Relaxed point defects in AgCuZrTe3 (C2/m)

Each is one defect in a periodic cell, named by the atoms that it adds and removes. Nearby atoms may have rearranged, and its site needn't be the most stable one. Unless it was free, the lattice is the bulk crystal's, which may come from another functional.

Zr in place of one Te atom (Ag8Cu8Te23Zr9, charge -3, atomic moments summing to 0.6 μB), relaxed in r2SCAN:
48
Lattice="-0.7063 -8.3719 7.3291 0.7063 -8.3719 -7.3291 10.55 -6.2789 -0.2623" pbc="T T T"
Zr 4.086 -10.191 -6.92
Te 9.236 -14.719 -6.252
Ag 1.516 -8.415 -6.149
Te 5.783 -12.588 -5.813
Te 2.575 -10.385 -4.567
Te 2.254 -6.245 -4.558
Cu 5.268 -10.101 -4.523
Cu 4.955 -14.686 -4.252
Cu 6.275 -12.576 -3.281
Te 8.993 -16.838 -3.152
Cu 6.108 -8.285 -3.184
Te 8.693 -8.413 -3.051
Te 8.869 -12.619 -2.973
Te 5.425 -10.495 -1.786
Te 5.474 -14.838 -1.592
Te 5.397 -6.273 -1.648
Ag 9.718 -18.966 -1.461
Ag 9.714 -14.763 -1.453
Ag 9.776 -10.466 -1.469
Te 1.995 -12.565 -1.351
Te 2.032 -8.376 -1.29
Te 2.094 -4.061 -1.284
Zr 7.49 -16.927 -0.814
Zr 7.352 -12.481 -0.648
Zr 7.372 -8.466 -0.559
Zr 3.123 -10.58 0.34
Zr 3.044 -6.206 0.34
Zr 3.047 -14.705 0.391
Te 8.411 -14.739 1.019
Te 8.389 -18.903 1.064
Te 8.587 -10.517 1.06
Ag 0.723 -12.515 1.163
Ag 0.83 -8.365 1.194
Ag 0.905 -4.064 1.206
Zr 5.705 -16.109 1.437
Te 5.037 -12.655 1.528
Te 5.044 -8.375 1.472
Te 1.669 -10.456 2.736
Te 1.659 -6.232 2.758
Cu 4.274 -10.517 2.956
Cu 4.102 -14.768 3.116
Cu 5.653 -8.388 3.955
Cu 5.504 -12.652 4.06
Te 8.096 -12.67 4.314
Te 4.783 -10.486 5.49
Ag 8.979 -14.756 5.878
Te 1.271 -8.368 5.985
Zr 6.686 -12.679 6.73

Zr in place of one Ag atom (Ag7Cu8Te24Zr9, charge +3), loosely relaxed in r2SCAN:
48
Lattice="-0.7063 -8.3719 7.3291 0.7063 -8.3719 -7.3291 10.55 -6.2789 -0.2623" pbc="T T T"
Zr 4.006 -10.637 -7.038
Te 9.082 -14.671 -6.266
Zr 1.359 -8.297 -5.863
Te 5.772 -12.614 -5.818
Te 2.444 -10.441 -4.586
Cu 5.06 -10.478 -4.345
Cu 6.291 -12.573 -3.266
Cu 6.291 -8.388 -3.309
Te 8.903 -16.76 -3.022
Te 8.875 -12.571 -3.007
Te 8.874 -8.395 -3.029
Te 5.471 -14.683 -1.837
Te 5.45 -10.479 -1.778
Te 5.473 -6.278 -1.762
Ag 9.734 -18.84 -1.433
Ag 9.689 -14.652 -1.422
Te 2.073 -12.557 -1.371
Ag 9.723 -10.467 -1.439
Te 1.989 -8.375 -1.356
Te 2.043 -4.186 -1.383
Zr 7.395 -8.484 -0.683
Zr 7.507 -16.727 -0.613
Zr 7.448 -12.569 -0.62
Zr 3.379 -14.474 0.277
Zr 3.041 -10.434 0.345
Zr 3.046 -6.317 0.325
Te 8.528 -18.847 1.088
Te 8.485 -14.64 1.091
Ag 0.841 -12.626 1.137
Te 8.509 -10.477 1.069
Ag 0.823 -4.14 1.135
Ag 0.789 -8.359 1.173
Te 5.148 -16.773 1.451
Te 5.088 -12.497 1.54
Te 5.045 -8.397 1.458
Te 1.608 -10.474 2.726
Te 1.634 -6.25 2.731
Te 1.819 -14.618 2.777
Cu 4.432 -14.656 2.981
Cu 4.203 -10.424 2.995
Cu 4.23 -6.325 2.96
Cu 5.618 -8.37 3.992
Cu 5.56 -12.524 4.092
Te 8.145 -12.545 4.32
Te 4.755 -10.4 5.525
Ag 8.883 -14.661 5.901
Te 1.151 -8.357 6.312
Zr 6.709 -12.462 6.683

Zr in place of one Ag atom (Ag7Cu8Te24Zr9, charge +2, atomic moments summing to 0.6 μB), loosely relaxed in r2SCAN:
48
Lattice="-0.7063 -8.3719 7.3291 0.7063 -8.3719 -7.3291 10.55 -6.2789 -0.2623" pbc="T T T"
Zr 3.992 -10.621 -7.045
Te 9.129 -14.66 -6.274
Zr 1.431 -8.169 -5.955
Te 5.773 -12.622 -5.815
Te 2.422 -10.366 -4.619
Cu 5.044 -10.488 -4.348
Cu 6.293 -12.574 -3.259
Cu 6.273 -8.391 -3.3
Te 8.877 -16.754 -3.018
Te 8.886 -12.573 -3.009
Te 8.861 -8.401 -3.029
Te 5.466 -14.651 -1.782
Te 5.449 -10.479 -1.777
Te 5.484 -6.273 -1.757
Ag 9.723 -18.829 -1.428
Ag 9.705 -14.657 -1.421
Te 2.035 -12.553 -1.368
Ag 9.725 -10.465 -1.436
Te 2.043 -4.201 -1.353
Te 2.014 -8.378 -1.338
Zr 7.392 -8.463 -0.676
Zr 7.48 -16.715 -0.617
Zr 7.467 -12.564 -0.616
Zr 3.205 -14.589 0.295
Zr 3.056 -10.467 0.347
Zr 3.062 -6.316 0.35
Te 8.505 -18.835 1.084
Te 8.501 -14.641 1.091
Te 8.512 -10.462 1.071
Ag 0.822 -12.646 1.154
Ag 0.807 -8.366 1.181
Ag 0.826 -4.121 1.155
Te 5.134 -16.776 1.462
Te 5.093 -12.54 1.485
Te 5.051 -8.395 1.475
Te 1.626 -10.486 2.722
Te 1.635 -6.243 2.74
Te 1.824 -14.563 2.864
Cu 4.438 -14.653 2.977
Cu 4.233 -10.467 2.974
Cu 4.226 -6.33 3.007
Cu 5.583 -8.355 4.021
Cu 5.567 -12.535 4.056
Te 8.153 -12.545 4.318
Te 4.756 -10.417 5.518
Ag 8.918 -14.669 5.878
Te 1.206 -8.434 6.174
Zr 6.716 -12.469 6.675

Zr in place of one Cu atom (Ag8Cu7Te24Zr9, charge +3), loosely relaxed in r2SCAN:
48
Lattice="-0.7063 -8.3719 7.3291 0.7063 -8.3719 -7.3291 10.55 -6.2789 -0.2623" pbc="T T T"
Zr 3.732 -10.57 -7.066
Te 9.276 -14.55 -6.203
Ag 1.614 -8.39 -6.17
Te 5.779 -12.611 -5.885
Te 2.351 -10.492 -4.629
Cu 4.907 -10.63 -4.388
Cu 6.313 -12.622 -3.306
Zr 6.397 -8.376 -3.293
Te 8.878 -16.737 -3.038
Te 8.883 -12.594 -2.999
Te 9.054 -8.334 -2.803
Te 5.454 -14.642 -1.768
Te 5.465 -10.52 -1.784
Te 5.471 -6.212 -1.769
Ag 9.712 -18.791 -1.419
Ag 9.743 -14.676 -1.418
Te 2.005 -12.504 -1.391
Ag 9.714 -10.574 -1.37
Te 2.047 -8.386 -1.369
Te 2.003 -4.252 -1.383
Zr 7.47 -16.734 -0.662
Zr 7.478 -12.671 -0.595
Zr 7.506 -8.339 -0.255
Zr 3.015 -14.57 0.268
Zr 3.051 -6.319 0.348
Zr 3.052 -10.463 0.356
Te 8.501 -18.783 1.113
Te 8.52 -14.703 1.102
Ag 0.809 -12.526 1.141
Te 8.519 -10.55 1.121
Ag 0.835 -8.376 1.152
Ag 0.836 -4.233 1.165
Te 5.027 -16.781 1.363
Te 5.072 -12.556 1.452
Te 5.062 -8.402 1.496
Te 1.625 -14.624 2.698
Te 1.655 -10.454 2.742
Te 1.674 -6.302 2.75
Cu 4.183 -14.522 2.94
Cu 4.235 -10.491 2.998
Cu 4.256 -6.282 2.996
Cu 5.61 -12.502 4.022
Cu 5.574 -8.38 4.053
Te 8.178 -12.516 4.332
Te 4.748 -10.456 5.552
Ag 9.079 -14.481 5.973
Te 1.36 -8.38 5.967
Zr 6.77 -12.441 6.739

Zr in place of one Cu atom (Ag8Cu7Te24Zr9, charge +1), relaxed in r2SCAN:
48
Lattice="-0.7063 -8.3719 7.3291 0.7063 -8.3719 -7.3291 10.55 -6.2789 -0.2623" pbc="T T T"
Zr 3.744 -10.559 -7.066
Te 9.345 -14.455 -6.159
Ag 1.655 -8.368 -6.163
Te 5.763 -12.627 -5.899
Te 2.338 -10.493 -4.64
Cu 4.888 -10.662 -4.4
Cu 6.289 -12.599 -3.312
Zr 6.552 -8.523 -3.28
Te 8.845 -16.743 -3.025
Te 8.862 -12.594 -2.981
Te 5.45 -14.617 -1.761
Te 5.395 -10.573 -1.804
Te 5.523 -6.26 -1.761
Ag 9.688 -18.808 -1.415
Ag 9.712 -14.686 -1.413
Te 1.987 -12.498 -1.372
Ag 9.697 -10.562 -1.376
Te 2.032 -8.389 -1.355
Te 2.004 -4.267 -1.373
Zr 7.429 -16.779 -0.644
Zr 7.47 -12.621 -0.571
Zr 7.508 -8.115 -0.43
Zr 3.042 -14.58 0.271
Zr 3.066 -10.46 0.376
Zr 3.06 -6.326 0.36
Te 8.473 -18.812 1.106
Te 8.489 -14.703 1.102
Te 8.434 -10.452 1.081
Ag 0.786 -12.542 1.162
Ag 0.805 -8.385 1.162
Ag 0.781 -4.222 1.156
Te 4.993 -16.755 1.364
Te 5.056 -12.59 1.482
Te 5.072 -8.394 1.489
Te 1.696 -14.616 2.715
Te 1.659 -10.46 2.75
Te 1.651 -6.285 2.737
Cu 4.292 -14.694 2.97
Cu 4.257 -10.483 3.007
Cu 4.246 -6.277 3.003
Cu 5.567 -12.537 4.042
Cu 5.536 -8.355 4.061
Te 8.156 -12.51 4.308
Te 8.523 -16.662 4.498
Te 4.736 -10.443 5.564
Te 1.378 -8.363 5.947
Ag 9.124 -14.415 5.983
Zr 6.734 -12.554 6.711

Zr in place of one Cu atom (Ag8Cu7Te24Zr9, charge +2, atomic moments summing to 0.7 μB), relaxed in r2SCAN:
48
Lattice="-0.7063 -8.3719 7.3291 0.7063 -8.3719 -7.3291 10.55 -6.2789 -0.2623" pbc="T T T"
Zr 3.732 -10.571 -7.062
Te 9.299 -14.489 -6.176
Ag 1.629 -8.38 -6.161
Te 5.774 -12.625 -5.894
Te 2.337 -10.494 -4.633
Cu 4.892 -10.645 -4.394
Cu 6.303 -12.619 -3.312
Zr 6.494 -8.466 -3.267
Te 8.863 -16.739 -3.028
Te 8.878 -12.585 -2.992
Te 9.176 -8.31 -2.838
Te 5.451 -14.632 -1.766
Te 5.416 -10.569 -1.797
Te 5.49 -6.234 -1.769
Ag 9.702 -18.801 -1.42
Ag 9.73 -14.674 -1.419
Te 1.997 -12.501 -1.38
Ag 9.705 -10.561 -1.369
Te 2.04 -8.39 -1.358
Te 2.001 -4.26 -1.378
Zr 7.454 -16.747 -0.654
Zr 7.478 -12.638 -0.591
Zr 7.515 -8.231 -0.374
Zr 3.028 -14.576 0.273
Zr 3.054 -10.46 0.372
Zr 3.049 -6.324 0.361
Te 8.484 -18.794 1.105
Te 8.503 -14.695 1.098
Te 8.469 -10.508 1.105
Ag 0.795 -12.537 1.151
Ag 0.817 -8.384 1.159
Ag 0.807 -4.232 1.164
Te 5.01 -16.764 1.374
Te 5.068 -12.564 1.463
Te 5.065 -8.398 1.491
Te 1.664 -14.62 2.71
Te 1.653 -10.46 2.748
Te 1.656 -6.297 2.747
Cu 4.245 -14.596 2.952
Cu 4.246 -10.486 3.002
Cu 4.249 -6.281 3
Cu 5.588 -12.516 4.029
Cu 5.555 -8.367 4.055
Te 8.166 -12.518 4.32
Te 4.741 -10.452 5.559
Ag 9.099 -14.449 5.985
Te 1.369 -8.374 5.962
Zr 6.763 -12.488 6.724

One Cu vacancy (Ag20Cu19Te60Zr20, charge -1), relaxed in r2SCAN:
119
Lattice="-1.4125 0 14.6583 10.55 -10.4649 -0.2623 10.55 10.4649 -0.2623" pbc="T T T"
Zr 13.635 -4.196 0.106
Zr 13.636 -0.003 0.11
Zr 13.639 4.192 0.106
Zr 3.108 -2.053 0.391
Zr 3.1 2.055 0.39
Te 19.055 0.001 0.8
Ag 11.371 -6.27 0.918
Ag 11.364 -2.087 0.924
Ag 11.366 2.099 0.926
Ag 11.378 6.283 0.923
Te 8.51 -6.273 1.058
Te 8.504 -2.086 1.065
Te 8.506 2.093 1.065
Te 8.516 6.276 1.06
Te 15.619 -2.108 1.217
Ag 0.808 0.002 1.18
Te 15.619 2.073 1.215
Te 5.066 -4.196 1.477
Te 5.052 -0.002 1.515
Te 5.069 4.175 1.475
Te 12.193 -8.367 2.506
Te 12.227 -4.181 2.503
Te 12.225 0.004 2.505
Te 12.237 4.19 2.505
Te 12.205 8.379 2.507
Cu 14.829 -4.236 2.758
Cu 14.83 -0.047 2.759
Cu 14.844 4.153 2.757
Cu 4.243 -2.123 3.026
Cu 4.223 2.096 3.023
Cu 16.116 -2.145 3.789
Cu 16.1 2.059 3.789
Cu 5.568 4.13 4.049
Cu 5.528 -4.176 4.051
Te 8.162 -8.365 4.304
Te 8.15 -4.172 4.303
Te 8.143 0.007 4.3
Te 8.172 4.185 4.305
Te 8.171 8.374 4.306
Te 15.332 -4.205 5.329
Te 15.332 -0.02 5.33
Te 15.325 4.171 5.328
Te 4.772 -2.091 5.594
Ag 19.583 0.012 5.62
Te 4.776 2.083 5.592
Te 11.882 -6.271 5.741
Te 11.895 -2.097 5.746
Te 11.898 2.092 5.747
Te 11.887 6.272 5.742
Ag 9.02 -6.26 5.878
Ag 9.038 -2.061 5.866
Ag 9.042 2.075 5.869
Ag 9.027 6.283 5.885
Te 1.34 0.002 6.006
Zr 17.313 -2.099 6.44
Zr 17.309 2.102 6.439
Zr 6.732 0.003 6.611
Zr 6.742 -4.149 6.696
Zr 6.752 4.155 6.696
Zr 12.944 -4.188 7.436
Zr 12.942 -0.004 7.434
Zr 12.942 4.184 7.437
Zr 2.408 -2.099 7.687
Zr 2.411 2.103 7.684
Te 18.372 0.001 8.122
Ag 10.67 -6.273 8.244
Ag 10.668 -2.093 8.245
Ag 10.67 2.101 8.246
Ag 10.674 6.289 8.248
Te 7.81 -6.267 8.381
Te 7.81 -2.063 8.364
Te 7.811 2.066 8.366
Te 7.815 6.27 8.386
Te 14.925 -2.108 8.546
Ag 0.136 0.011 8.512
Te 14.922 2.073 8.545
Te 4.371 -4.211 8.821
Te 4.371 -0.01 8.807
Te 4.379 4.187 8.817
Te 11.542 -8.359 9.825
Te 11.53 -4.181 9.831
Te 11.528 0.003 9.829
Te 11.524 4.19 9.831
Te 11.533 8.378 9.827
Cu 14.137 -4.22 10.087
Cu 14.135 -0.039 10.085
Cu 14.128 4.142 10.086
Cu 3.588 -2.127 10.341
Cu 3.602 2.08 10.336
Cu 15.392 -2.127 11.12
Cu 15.389 2.059 11.119
Cu 4.839 -4.218 11.386
Cu 4.812 -0.011 11.385
Cu 4.834 4.17 11.391
Te 7.448 -8.361 11.632
Te 7.451 -4.174 11.635
Te 7.422 0.01 11.645
Te 7.448 4.188 11.635
Te 7.452 8.372 11.635
Te 14.61 -4.195 12.666
Te 14.612 -0.018 12.661
Te 14.611 4.168 12.661
Te 4.053 -2.11 12.915
Ag 18.849 0.012 12.948
Te 4.049 2.093 12.918
Te 11.176 -6.293 13.082
Te 11.162 -2.094 13.079
Te 11.165 2.092 13.081
Te 11.182 6.294 13.085
Ag 8.317 -6.262 13.212
Ag 8.301 -2.073 13.218
Ag 8.304 2.096 13.219
Ag 8.322 6.281 13.215
Te 0.602 0 13.332
Zr 16.594 -2.097 13.77
Zr 16.591 2.099 13.768
Zr 6.04 -4.176 14.032
Zr 6.001 0.006 14.045
Zr 6.042 4.183 14.033
